Relaxed structures from a DFT study of F at the coincidence interface of Mo(001) with TiN(001)

They can include metastable forms and reference structures, such as a clean host or a free molecule. Learned potentials proposed many of the starting structures, and made any amorphous part.

A periodic cell (1 F and 127 Mo atoms), relaxed in r2SCAN:
128
Lattice="12.6031 0 0 0 12.6031 0 0 0 12.6031" pbc="T T T"
Mo 3.104 0.001 -0.001
Mo 6.276 0 0.001
Mo 9.367 0.001 0
Mo 3.156 3.146 -0.001
Mo 0.032 3.16 -0.001
Mo 6.308 3.151 0
Mo 9.468 3.152 0
Mo 0.007 6.302 -0.001
Mo 3.163 6.302 0
Mo 6.308 6.302 0
Mo 9.459 6.302 0
Mo 0.034 9.441 0
Mo 3.157 9.459 0
Mo 6.31 9.454 0
Mo 9.47 9.453 0.001
Mo 1.571 1.575 1.573
Mo 4.732 1.574 1.573
Mo 7.886 1.574 1.573
Mo 11.071 1.615 1.612
Mo 1.586 4.734 1.576
Mo 4.733 4.724 1.573
Mo 7.885 4.725 1.573
Mo 11.037 4.735 1.573
Mo 1.587 7.87 1.576
Mo 4.733 7.881 1.573
Mo 7.886 7.88 1.573
Mo 11.035 7.87 1.574
Mo 1.574 11.029 1.574
Mo 4.733 11.031 1.573
Mo 7.887 11.032 1.572
Mo 11.071 10.992 1.611
Mo 3.156 0 3.145
Mo 6.308 0.001 3.15
Mo 0.001 3.148 3.146
Mo 3.144 3.143 3.142
Mo 9.467 3.145 3.144
Mo 0.001 9.456 3.147
Mo 3.144 9.461 3.142
Mo 9.468 9.459 3.144
Mo 0.032 0 3.159
Mo 9.467 0 3.151
Mo 6.303 3.153 3.152
Mo 0.008 6.302 3.154
Mo 3.161 6.302 3.151
Mo 6.309 6.303 3.153
Mo 9.459 6.302 3.152
Mo 6.303 9.452 3.152
Mo 1.587 1.578 4.731
Mo 4.733 1.574 4.723
Mo 7.887 1.575 4.723
Mo 11.037 1.575 4.734
Mo 1.587 4.726 4.725
Mo 4.737 4.726 4.726
Mo 7.884 4.727 4.726
Mo 11.038 4.727 4.725
Mo 1.587 7.879 4.725
Mo 4.737 7.879 4.725
Mo 7.885 7.878 4.726
Mo 11.038 7.878 4.725
Mo 1.587 11.026 4.733
Mo 4.734 11.031 4.723
Mo 7.887 11.031 4.724
Mo 11.037 11.029 4.733
Mo 0.007 0 6.301
Mo 3.162 0.001 6.301
Mo 6.307 0.001 6.302
Mo 9.46 0.001 6.301
Mo 0.009 3.154 6.301
Mo 3.161 3.152 6.301
Mo 6.309 3.155 6.301
Mo 9.459 3.153 6.302
Mo 0.002 6.302 6.301
Mo 3.156 6.302 6.301
Mo 6.305 6.302 6.301
Mo 9.447 6.303 6.301
Mo 0.009 9.45 6.301
Mo 6.31 9.449 6.301
Mo 3.161 9.451 6.302
Mo 9.46 9.451 6.301
Mo 1.587 1.577 7.869
Mo 4.734 1.574 7.879
Mo 7.887 1.574 7.88
Mo 11.037 1.576 7.869
Mo 1.587 4.726 7.877
Mo 4.737 4.726 7.878
Mo 7.884 4.726 7.877
Mo 11.038 4.727 7.877
Mo 1.587 7.878 7.877
Mo 4.737 7.879 7.878
Mo 7.884 7.878 7.877
Mo 11.038 7.877 7.877
Mo 1.587 11.026 7.87
Mo 4.734 11.031 7.879
Mo 7.887 11.03 7.88
Mo 11.037 11.028 7.869
Mo 0.035 0.001 9.443
Mo 0.009 6.302 9.448
Mo 6.311 6.302 9.449
Mo 3.158 0 9.457
Mo 6.309 0 9.454
Mo 9.469 0.001 9.453
Mo 0.001 3.148 9.456
Mo 3.144 3.142 9.46
Mo 9.467 3.145 9.459
Mo 6.303 3.152 9.452
Mo 3.162 6.302 9.45
Mo 9.46 6.302 9.451
Mo 0.001 9.456 9.456
Mo 3.144 9.46 9.46
Mo 6.304 9.452 9.451
Mo 9.468 9.459 9.459
Mo 1.574 1.577 11.027
Mo 4.733 1.574 11.029
Mo 7.887 1.573 11.031
Mo 11.072 1.612 10.992
Mo 1.587 4.734 11.025
Mo 4.733 4.724 11.03
Mo 7.886 4.725 11.029
Mo 11.037 4.734 11.029
Mo 1.586 7.87 11.026
Mo 4.734 7.88 11.03
Mo 7.886 7.88 11.028
Mo 11.036 7.87 11.029
Mo 1.573 11.027 11.027
Mo 4.733 11.03 11.029
Mo 7.887 11.031 11.03
Mo 11.073 10.991 10.991
F 11.531 12.6 12.602

A periodic cell (1 F and 128 Mo atoms), relaxed in r2SCAN:
129
Lattice="12.6031 0 0 0 12.6031 0 0 0 12.6031" pbc="T T T"
Mo 0.012 3.138 0.003
Mo 3.153 3.147 0.005
Mo 6.292 3.138 0.004
Mo 3.153 6.299 0.002
Mo 6.3 6.298 -0.001
Mo 0.003 9.451 0.006
Mo 3.153 9.45 0.002
Mo 6.302 9.451 0.008
Mo 0.004 12.597 0.003
Mo 3.152 12.6 0.005
Mo 6.302 12.596 0.003
Mo 9.454 12.598 0.003
Mo 1.58 1.582 1.579
Mo 4.725 1.581 1.579
Mo 7.875 1.571 1.578
Mo 11.033 1.572 1.576
Mo 1.576 4.726 1.577
Mo 4.73 4.727 1.58
Mo 7.87 4.703 1.554
Mo 11.039 4.704 1.552
Mo 1.585 7.881 1.577
Mo 4.722 7.879 1.578
Mo 7.87 7.884 1.571
Mo 11.041 7.886 1.569
Mo 1.58 11.04 1.569
Mo 4.726 11.039 1.57
Mo 7.879 11.033 1.576
Mo 11.029 11.034 1.575
Mo 9.454 6.179 2.913
Mo 0.012 6.294 3.146
Mo 6.292 6.293 3.147
Mo 0.03 9.474 3.146
Mo 3.153 9.463 3.15
Mo 6.277 9.475 3.149
Mo 9.454 9.505 3.128
Mo 0.006 0.003 3.153
Mo 3.153 0.008 3.156
Mo 6.299 0.003 3.153
Mo 9.454 0.002 3.156
Mo 0.007 3.145 3.157
Mo 6.298 3.144 3.157
Mo 9.453 3.122 3.157
Mo 3.153 3.152 3.155
Mo 3.152 6.3 3.152
Mo 1.58 1.581 4.731
Mo 4.726 1.58 4.732
Mo 7.878 1.573 4.732
Mo 11.03 1.573 4.731
Mo 1.587 4.733 4.731
Mo 4.719 4.732 4.732
Mo 7.851 4.673 4.733
Mo 11.058 4.673 4.731
F 9.458 7.091 4.732
Mo 1.624 7.883 4.73
Mo 4.683 7.882 4.733
Mo 7.636 7.996 4.733
Mo 11.276 8.001 4.729
Mo 1.588 11.045 4.731
Mo 4.718 11.045 4.732
Mo 7.88 11.055 4.732
Mo 11.029 11.056 4.731
Mo 0.006 0.004 6.311
Mo 3.153 0.008 6.308
Mo 6.3 0.002 6.31
Mo 9.455 0.002 6.307
Mo 0.007 3.144 6.306
Mo 6.298 3.144 6.307
Mo 9.454 3.122 6.306
Mo 3.153 3.153 6.307
Mo 0.011 6.294 6.316
Mo 3.153 6.299 6.31
Mo 6.293 6.292 6.317
Mo 0.03 9.476 6.315
Mo 3.153 9.462 6.314
Mo 6.276 9.474 6.316
Mo 9.455 9.506 6.335
Mo 9.451 6.18 6.55
Mo 1.581 1.581 7.884
Mo 4.726 1.581 7.884
Mo 7.876 1.571 7.887
Mo 11.033 1.572 7.886
Mo 1.576 4.727 7.884
Mo 4.729 4.726 7.885
Mo 7.87 4.704 7.91
Mo 11.039 4.702 7.91
Mo 1.584 7.88 7.884
Mo 4.721 7.88 7.887
Mo 7.869 7.884 7.894
Mo 11.039 7.884 7.89
Mo 1.58 11.04 7.892
Mo 4.726 11.04 7.894
Mo 7.88 11.033 7.888
Mo 11.03 11.034 7.887
Mo 0.012 3.139 9.459
Mo 3.152 3.147 9.458
Mo 6.293 3.137 9.461
Mo 9.454 3.133 9.468
Mo 0.005 6.298 9.464
Mo 3.152 6.298 9.461
Mo 6.301 6.298 9.465
Mo 9.455 6.295 9.504
Mo 9.455 9.445 9.467
Mo 0.005 9.452 9.456
Mo 3.153 9.45 9.462
Mo 6.301 9.451 9.456
Mo 0.004 12.597 9.46
Mo 3.153 12.6 9.458
Mo 6.302 12.596 9.46
Mo 9.454 12.597 9.46
Mo 1.578 1.578 11.033
Mo 4.729 1.578 11.033
Mo 7.878 1.567 11.034
Mo 11.031 1.567 11.033
Mo 1.582 4.728 11.033
Mo 4.725 4.727 11.034
Mo 7.873 4.716 11.033
Mo 11.036 4.715 11.033
Mo 1.581 7.88 11.032
Mo 4.725 7.879 11.034
Mo 7.876 7.878 11.034
Mo 11.033 7.878 11.032
Mo 1.578 11.031 11.033
Mo 4.728 11.03 11.034
Mo 7.878 11.026 11.033
Mo 11.031 11.025 11.033
Mo 9.454 3.133 12.599
Mo 0.005 6.297 12.601
Mo 9.454 6.295 12.564
Mo 9.454 9.446 12.6

A periodic cell (1 F and 128 Mo atoms), relaxed in r2SCAN:
129
Lattice="12.6031 0 0 0 12.6031 0 0 0 12.6031" pbc="T T T"
F 1.58 -0.001 0.771
Mo 4.737 1.585 1.578
Mo 7.877 1.579 1.573
Mo 11.017 1.585 1.579
Mo 4.729 4.733 1.574
Mo 7.877 4.73 1.573
Mo 11.024 4.733 1.574
Mo 1.576 4.77 1.576
Mo 1.574 7.833 1.577
Mo 4.729 7.87 1.574
Mo 7.876 7.873 1.572
Mo 11.024 7.87 1.575
Mo 4.736 11.018 1.578
Mo 7.876 11.025 1.574
Mo 11.016 11.019 1.58
Mo 1.575 1.815 1.691
Mo 1.572 10.789 1.691
Mo 6.311 0 3.139
Mo 9.443 0 3.14
Mo 6.299 3.153 3.145
Mo 9.453 3.153 3.146
Mo 6.304 6.302 3.145
Mo 9.448 6.302 3.145
Mo 6.301 9.45 3.146
Mo 9.453 9.45 3.145
Mo 3.18 -0.001 3.199
Mo 12.573 0 3.2
Mo 3.158 3.18 3.167
Mo 12.594 3.178 3.169
Mo 3.156 6.301 3.156
Mo 12.597 6.301 3.156
Mo 3.16 9.424 3.169
Mo 12.594 9.425 3.168
Mo 1.575 1.576 4.748
Mo 4.731 1.574 4.726
Mo 7.876 1.576 4.721
Mo 11.022 1.576 4.728
Mo 1.576 4.737 4.739
Mo 4.737 4.729 4.734
Mo 7.876 4.726 4.724
Mo 11.017 4.729 4.734
Mo 1.575 7.867 4.738
Mo 4.736 7.875 4.733
Mo 7.876 7.877 4.724
Mo 11.016 7.874 4.734
Mo 1.575 11.027 4.749
Mo 4.731 11.028 4.727
Mo 7.876 11.027 4.721
Mo 11.022 11.029 4.728
Mo -0.001 0 6.301
Mo 3.152 0 6.3
Mo 6.303 0 6.29
Mo 9.45 0 6.292
Mo 3.154 3.155 6.301
Mo 6.304 3.153 6.29
Mo 9.45 3.153 6.291
Mo 12.6 3.155 6.3
Mo 0 6.302 6.305
Mo 3.152 6.301 6.304
Mo 6.302 6.301 6.296
Mo 9.453 6.302 6.294
Mo 3.154 9.448 6.301
Mo 12.6 9.448 6.3
Mo 6.304 9.45 6.29
Mo 9.45 9.45 6.291
Mo 1.575 1.576 7.869
Mo 4.73 1.579 7.868
Mo 7.877 1.577 7.864
Mo 11.024 1.578 7.869
Mo 1.575 4.729 7.878
Mo 4.728 4.729 7.878
Mo 7.877 4.726 7.875
Mo 11.026 4.728 7.878
Mo 1.575 7.874 7.878
Mo 4.728 7.875 7.878
Mo 7.877 7.877 7.874
Mo 11.026 7.875 7.879
Mo 1.575 11.027 7.869
Mo 4.73 11.024 7.869
Mo 7.877 11.027 7.864
Mo 11.024 11.025 7.869
Mo 0 0.001 9.422
Mo 3.153 0.001 9.42
Mo 6.313 0.001 9.43
Mo 9.442 0 9.431
Mo 0 3.157 9.443
Mo 3.15 3.156 9.443
Mo 6.305 3.162 9.434
Mo 9.451 3.161 9.435
Mo 0 6.302 9.45
Mo 3.153 6.302 9.449
Mo 6.303 6.302 9.445
Mo 9.453 6.302 9.444
Mo 0.001 9.447 9.443
Mo 3.151 9.447 9.443
Mo 6.304 9.441 9.435
Mo 9.451 9.441 9.435
Mo 1.576 1.605 10.97
Mo 4.755 1.584 11
Mo 7.877 1.582 11.013
Mo 11.001 1.584 11.001
Mo 1.575 4.736 11.029
Mo 4.728 4.725 11.024
Mo 7.877 4.729 11.024
Mo 11.026 4.725 11.023
Mo 1.575 7.867 11.03
Mo 4.728 7.878 11.023
Mo 7.877 7.874 11.024
Mo 11.025 7.879 11.024
Mo 1.576 10.998 10.968
Mo 4.755 11.018 10.999
Mo 7.877 11.022 11.013
Mo 10.999 11.021 11.002
Mo 3.4 0.002 12.477
Mo 12.358 -0.001 12.483
Mo 6.349 0 12.592
Mo 9.406 0 12.592
Mo 3.16 3.163 12.59
Mo 6.309 3.154 12.595
Mo 9.446 3.155 12.596
Mo 12.594 3.163 12.591
Mo 3.154 6.302 12.596
Mo 6.305 6.302 12.597
Mo 9.448 6.301 12.597
Mo 12.6 6.302 12.597
Mo 3.161 9.442 12.592
Mo 6.309 9.449 12.595
Mo 9.447 9.449 12.595
Mo 12.595 9.44 12.592

A periodic cell (1 F, 73 Mo, 36 N and 36 Ti atoms), relaxed in r2SCAN with the first 26 atoms held:
146
Lattice="6.3013 6.3013 0 -6.3013 6.3013 0 -0.3913 -0.3913 23.6406" pbc="T T T"
Ti 0.128 2.231 19.224
N -2.032 6.373 19.151
Ti 2.118 4.221 19.257
N -4.114 4.291 19.339
Ti 0.077 6.375 19.267
Ti -2.03 8.482 19.267
Ti 2.101 8.51 19.252
Ti 0.106 10.506 19.252
Ti -2.035 4.213 19.351
N 0.045 4.298 19.352
N 4.235 4.281 19.358
N 2.178 6.338 19.358
Ti -4.191 6.37 19.351
Ti 4.269 6.372 19.354
N 0.043 8.448 19.354
N -4.107 8.45 19.352
N 0.029 0.049 19.465
N -2.054 2.132 19.465
Mo -3.588 4.816 21.495
Mo -0.289 4.812 21.5
Mo 2.977 5.08 21.509
Mo -3.592 8.115 21.5
Mo -0.277 8.128 21.508
Mo -0.518 1.585 21.584
Mo 3.044 7.966 21.555
Mo -0.438 11.449 21.555
Mo 0.06 2.164 1
Mo -3.097 5.311 0.993
Mo 0.047 5.313 0.981
Mo 3.187 5.291 0.993
Mo 0.041 8.447 0.988
Mo -3.092 8.453 0.982
Mo 3.184 8.462 1.002
Mo 0.056 11.591 1.002
Mo -1.532 3.734 2.54
Mo 1.622 3.727 2.532
Mo -4.674 6.875 2.54
Mo -1.53 6.877 2.515
Mo 1.613 6.873 2.535
Mo -1.532 10.02 2.536
Mo 1.619 10.025 2.543
Mo 4.769 6.874 2.586
Mo 0.042 2.15 4.128
Mo 0.041 5.308 4.142
Mo -3.102 8.449 4.144
Mo 3.181 8.45 4.15
Mo 0.042 11.588 4.148
Mo -3.108 5.299 4.168
Mo 3.189 5.296 4.168
Mo 0.037 8.446 4.169
Mo -1.549 3.729 5.691
Mo 1.624 3.73 5.689
Mo -4.681 6.859 5.69
Mo -1.532 6.877 5.708
Mo 1.61 6.876 5.712
Mo 4.749 6.857 5.706
Mo -1.532 10.018 5.712
Mo 1.606 10.014 5.71
Mo 0.034 2.141 7.201
Mo -3.122 5.288 7.348
Mo 0.031 5.336 7.299
Mo 3.18 5.287 7.348
Mo -3.071 8.44 7.299
Mo 0.033 8.442 7.341
Mo 3.144 8.438 7.295
Mo 0.029 11.553 7.296
Mo -1.427 3.595 8.745
Mo 1.496 3.601 8.745
Mo -4.814 6.978 8.746
Mo 4.88 6.988 8.756
Mo 1.688 10.093 8.845
Mo -1.579 6.828 8.903
Mo 1.669 6.788 8.89
Mo -1.619 10.076 8.893
Mo 0.033 2.134 10.568
Mo 0.041 5.611 10.575
Mo -2.801 8.446 10.572
Mo 2.78 8.459 10.655
Mo 0.053 11.188 10.654
F 0.516 8.918 10.898
Mo -2.21 4.363 10.996
Mo 2.295 4.402 10.984
Mo -4.043 6.196 10.997
Mo 4.125 6.229 11.012
N 0.06 6.353 12.725
N -2.054 8.466 12.723
N 2.193 8.461 12.831
N 0.056 10.598 12.831
N 0.058 2.162 12.883
Ti -1.979 6.427 12.947
Ti 0.056 8.463 12.91
Ti 0.054 0.117 12.971
Ti -1.987 2.159 12.971
Ti 2.106 2.164 12.971
Ti -4.196 4.209 13.033
Ti 0.059 4.209 12.97
N -2.046 4.264 13.016
N 2.162 4.266 13.013
N -4.143 6.36 13.016
Ti 2.094 6.417 12.986
N 4.257 6.362 13.034
Ti -1.989 10.5 12.985
Ti -2.039 4.264 15.04
Ti -4.142 6.365 15.04
N -2.041 6.365 15.025
Ti 0.061 6.366 15.014
Ti -2.038 8.468 15.012
N 0.059 8.463 14.997
N 0.059 0.058 15.085
N -2.046 2.163 15.084
Ti 0.057 2.161 15.112
N -4.138 4.267 15.082
N 0.058 4.269 15.066
Ti 2.16 4.264 15.055
N 4.26 4.264 15.066
N 2.161 6.364 15.067
Ti 4.259 6.362 15.06
N -4.136 8.463 15.066
Ti 2.16 8.461 15.06
Ti 0.055 10.566 15.059
Ti 0.045 8.45 17.134
Ti 0.041 0.06 17.249
Ti -2.044 2.144 17.249
N 0.058 2.163 17.184
Ti -4.122 4.283 17.181
N -2.042 4.252 17.203
Ti 0.041 4.284 17.194
N 2.159 4.264 17.178
Ti 4.256 4.291 17.208
N -4.153 6.364 17.203
Ti -2.052 6.354 17.189
N 0.065 6.364 17.167
Ti 2.188 6.361 17.207
N 4.264 6.367 17.224
Ti -4.122 8.446 17.193
N -2.041 8.47 17.167
N 2.16 8.463 17.18
N 0.058 10.565 17.18
Mo -1.917 6.49 22.947
Mo 1.236 3.341 22.997
Mo -1.914 3.364 23.033
Mo -5.043 6.492 23.032
Mo 1.218 6.495 22.991
Mo -1.91 9.624 22.991
Mo 1.227 9.632 23.001
Mo 4.38 6.485 23.18

A periodic cell (1 F, 74 Mo, 36 N and 36 Ti atoms), relaxed in r2SCAN with the first 26 atoms held:
147
Lattice="6.3013 6.3013 0 -6.3013 6.3013 0 -0.3913 -0.3913 23.6406" pbc="T T T"
Ti 0.128 2.231 19.224
N -2.032 6.373 19.151
Ti 2.118 4.221 19.257
N -4.114 4.291 19.339
Ti 0.077 6.375 19.267
Ti -2.03 8.482 19.267
Ti 2.101 8.51 19.252
Ti 0.106 10.506 19.252
Ti -2.035 4.213 19.351
N 0.045 4.298 19.352
N 4.235 4.281 19.358
N 2.178 6.338 19.358
Ti -4.191 6.37 19.351
Ti 4.269 6.372 19.354
N 0.043 8.448 19.354
N -4.107 8.45 19.352
N 0.029 0.049 19.465
N -2.054 2.132 19.465
Mo -3.588 4.816 21.495
Mo -0.289 4.812 21.5
Mo 2.977 5.08 21.509
Mo -3.592 8.115 21.5
Mo -0.277 8.128 21.508
Mo -0.518 1.585 21.584
Mo 3.044 7.966 21.555
Mo -0.438 11.449 21.555
Mo -3.102 5.32 0.949
Mo 0.039 5.326 0.944
Mo 3.179 5.298 0.95
Mo -3.096 8.462 0.948
Mo 0.031 8.455 0.949
Mo 0.055 2.176 0.965
Mo 3.172 8.472 0.965
Mo 0.049 11.596 0.965
Mo -1.542 3.749 2.486
Mo 1.613 3.741 2.478
Mo -4.682 6.888 2.486
Mo -1.538 6.89 2.472
Mo 1.6 6.889 2.487
Mo 4.757 6.886 2.531
Mo -1.542 10.031 2.491
Mo 1.607 10.038 2.493
Mo 0.029 2.168 4.071
Mo -3.128 5.317 4.077
Mo 0.022 5.324 4.075
Mo 3.171 5.312 4.076
Mo -3.118 8.466 4.082
Mo 0.017 8.465 4.099
Mo 3.166 8.467 4.079
Mo 0.023 11.609 4.081
Mo -1.555 3.744 5.606
Mo 1.603 3.743 5.607
Mo -4.701 6.892 5.606
Mo -1.561 6.886 5.646
Mo 1.604 6.884 5.63
Mo 4.745 6.889 5.617
Mo -1.562 10.049 5.65
Mo 1.603 10.051 5.63
Mo 0.022 2.17 7.133
Mo -3.148 5.305 7.177
Mo 0.006 5.335 7.211
Mo 3.148 5.335 7.172
Mo -3.116 8.469 7.229
Mo 0.017 8.467 7.22
Mo 3.135 8.469 7.191
Mo 0.006 11.606 7.198
Mo -1.456 3.643 8.661
Mo 1.485 3.652 8.687
Mo -4.804 6.99 8.678
Mo 4.838 6.993 8.654
Mo -1.7 6.695 8.83
Mo 1.697 6.758 8.781
Mo -1.719 10.239 8.819
Mo 1.706 10.179 8.757
Mo -0.263 8.487 9.77
Mo -2.96 8.462 10.335
Mo 3.03 8.465 10.258
Mo 0.024 11.473 10.329
Mo 0.037 5.518 10.418
Mo 0.029 2.181 10.554
Mo -2.208 4.355 11.018
Mo 2.287 4.417 11.007
Mo -4.021 6.189 11.003
Mo 4.087 6.269 11.024
F 1.058 8.601 11.28
N 0.084 6.362 12.834
Ti 0.061 0.078 12.943
N 0.059 2.153 12.891
N -2.028 8.461 12.903
N 0.074 10.554 12.926
Ti -2.046 2.157 12.958
Ti 2.15 2.158 12.957
Ti 0.065 4.227 12.955
N -2.034 4.259 13.03
N 2.167 4.261 13.025
N -4.138 6.353 13.013
Ti -1.952 6.439 12.966
N 4.269 6.359 13.041
Ti -1.949 10.482 12.974
Ti -4.198 4.174 13.055
Ti 2.11 6.434 13.052
Ti 0.083 8.456 13.069
N 2.208 8.448 13.219
Ti -2.025 4.253 15.048
Ti -4.135 6.369 15.037
N -2.033 6.361 15.04
N -2.018 2.158 15.112
Ti 0.067 2.158 15.122
Ti 2.172 4.244 15.059
N -4.131 4.267 15.107
N 0.069 4.26 15.07
Ti 0.063 6.347 15.085
N -6.231 6.358 15.083
N 2.171 6.351 15.107
Ti 4.279 6.361 15.068
N -4.136 8.457 15.066
Ti -2.051 8.465 15.091
N 0.067 8.46 15.091
N -2.031 10.56 15.074
Ti 0.057 10.572 15.123
Ti 2.205 8.458 15.198
N 0.067 2.16 17.189
N -2.035 4.249 17.216
Ti -4.112 4.295 17.217
Ti 0.043 4.276 17.206
N 2.163 4.257 17.189
Ti 4.261 4.294 17.225
Ti -2.048 6.348 17.198
Ti 2.197 6.35 17.23
N -4.151 6.363 17.211
N 0.07 6.356 17.2
N 4.273 6.365 17.235
Ti -4.12 8.44 17.199
Ti 0.041 8.445 17.177
N -2.041 8.469 17.197
N 2.17 8.46 17.243
N 0.063 10.569 17.208
Ti 0.045 0.064 17.261
Ti -2.026 2.14 17.276
Mo -1.918 6.495 22.928
Mo 1.236 3.345 22.971
Mo -1.917 3.37 23.007
Mo -5.041 6.497 23.007
Mo 1.212 6.499 22.971
Mo -1.913 9.626 22.973
Mo 1.223 9.637 22.982
Mo 4.374 6.488 23.155

A periodic cell (1 F, 74 Mo, 36 N and 36 Ti atoms), relaxed in r2SCAN with the first 26 atoms held:
147
Lattice="6.3013 6.3013 0 -6.3013 6.3013 0 -0.3913 -0.3913 23.6406" pbc="T T T"
Ti 0.128 2.231 19.224
N -2.032 6.373 19.151
Ti 2.118 4.221 19.257
N -4.114 4.291 19.339
Ti 0.077 6.375 19.267
Ti -2.03 8.482 19.267
Ti 2.101 8.51 19.252
Ti 0.106 10.506 19.252
Ti -2.035 4.213 19.351
N 0.045 4.298 19.352
N 4.235 4.281 19.358
N 2.178 6.338 19.358
Ti -4.191 6.37 19.351
Ti 4.269 6.372 19.354
N 0.043 8.448 19.354
N -4.107 8.45 19.352
N 0.029 0.049 19.465
N -2.054 2.132 19.465
Mo -3.588 4.816 21.495
Mo -0.289 4.812 21.5
Mo 2.977 5.08 21.509
Mo -3.592 8.115 21.5
Mo -0.277 8.128 21.508
Mo -0.518 1.585 21.584
Mo 3.044 7.966 21.555
Mo -0.438 11.449 21.555
Mo -3.083 5.303 0.95
Mo 0.059 5.308 0.946
Mo 3.197 5.281 0.95
Mo -3.076 8.442 0.946
Mo 0.052 8.437 0.949
Mo 0.074 2.159 0.964
Mo 3.192 8.454 0.966
Mo 0.069 11.579 0.965
Mo -1.514 3.724 2.487
Mo 1.64 3.716 2.478
Mo -4.655 6.862 2.486
Mo -1.511 6.866 2.472
Mo 1.628 6.862 2.491
Mo 4.784 6.861 2.531
Mo -1.514 10.005 2.486
Mo 1.635 10.012 2.493
Mo 0.066 2.133 4.071
Mo -3.087 5.278 4.077
Mo 0.063 5.287 4.082
Mo 3.212 5.274 4.076
Mo -3.079 8.428 4.075
Mo 0.063 8.421 4.098
Mo 3.207 8.429 4.082
Mo 0.064 11.571 4.079
Mo -1.509 3.707 5.607
Mo 1.641 3.708 5.607
Mo -4.661 6.85 5.606
Mo -1.516 6.845 5.646
Mo 1.647 6.844 5.65
Mo 4.789 6.848 5.617
Mo -1.518 10.008 5.629
Mo 1.649 10.008 5.629
Mo 0.068 2.126 7.133
Mo 3.237 5.249 7.171
Mo -3.097 5.255 7.178
Mo 0.068 5.292 7.233
Mo -3.067 8.41 7.209
Mo 0.065 8.422 7.22
Mo 3.204 8.411 7.196
Mo 0.068 11.541 7.193
Mo -1.414 3.604 8.678
Mo 1.554 3.587 8.686
Mo 4.893 6.944 8.655
Mo -4.762 6.951 8.662
Mo -1.714 6.706 8.831
Mo 1.845 6.68 8.818
Mo -1.639 10.099 8.78
Mo 1.775 10.11 8.757
Mo 0.09 8.129 9.769
Mo 0.058 5.441 10.339
Mo 3.07 8.429 10.323
Mo 0.062 11.434 10.263
Mo -2.882 8.443 10.415
Mo 0.083 2.128 10.555
Mo -2.217 4.383 11.003
Mo 2.314 4.392 11.007
Mo -4.048 6.199 11.018
Mo 4.169 6.19 11.023
F 0.204 9.454 11.277
N -2.042 8.488 12.832
Ti -2.026 2.165 12.943
N 0.051 2.161 12.891
N 0.057 6.376 12.906
N 2.15 8.478 12.928
Ti 0.054 0.058 12.958
Ti 2.126 2.168 12.957
N -2.052 4.268 13.013
Ti 0.055 4.252 12.955
N 2.159 4.27 13.025
N -4.147 6.37 13.03
N 4.256 6.372 13.041
Ti -1.965 6.451 12.966
Ti 2.079 6.455 12.975
Ti -4.229 4.205 13.054
Ti 0.053 8.486 13.069
Ti -1.97 10.514 13.051
N 0.043 10.612 13.216
Ti -2.035 4.269 15.037
Ti -4.152 6.379 15.048
N -2.044 6.371 15.04
N 0.055 0.085 15.112
N -2.046 2.172 15.082
Ti 0.054 2.171 15.122
N 2.157 2.171 15.069
N -4.137 4.273 15.107
N 0.053 4.269 15.067
Ti 2.143 4.273 15.06
N 4.247 4.274 15.107
Ti 0.06 6.352 15.092
N 2.155 6.373 15.074
Ti 4.259 6.382 15.067
Ti -2.055 8.467 15.084
N 0.056 8.47 15.092
Ti 2.168 8.462 15.123
Ti 0.053 10.608 15.197
N 0.057 2.17 17.189
Ti -4.108 4.291 17.217
N -2.042 4.254 17.211
Ti 0.035 4.285 17.201
N 2.154 4.267 17.189
Ti 4.246 4.3 17.231
N -4.156 6.369 17.216
Ti -2.057 6.357 17.198
N 0.064 6.364 17.198
Ti 2.191 6.365 17.224
N 4.262 6.375 17.235
Ti -4.129 8.448 17.204
Ti 0.041 8.445 17.176
N -2.048 8.476 17.2
N 2.164 8.467 17.209
N 0.055 10.575 17.243
Ti 0.037 0.078 17.275
Ti -2.04 2.148 17.261
Mo -1.909 6.487 22.927
Mo 1.242 3.338 22.971
Mo -1.907 3.364 23.008
Mo -5.033 6.488 23.007
Mo 1.221 6.491 22.973
Mo -1.905 9.618 22.971
Mo 1.234 9.626 22.982
Mo 4.385 6.479 23.155
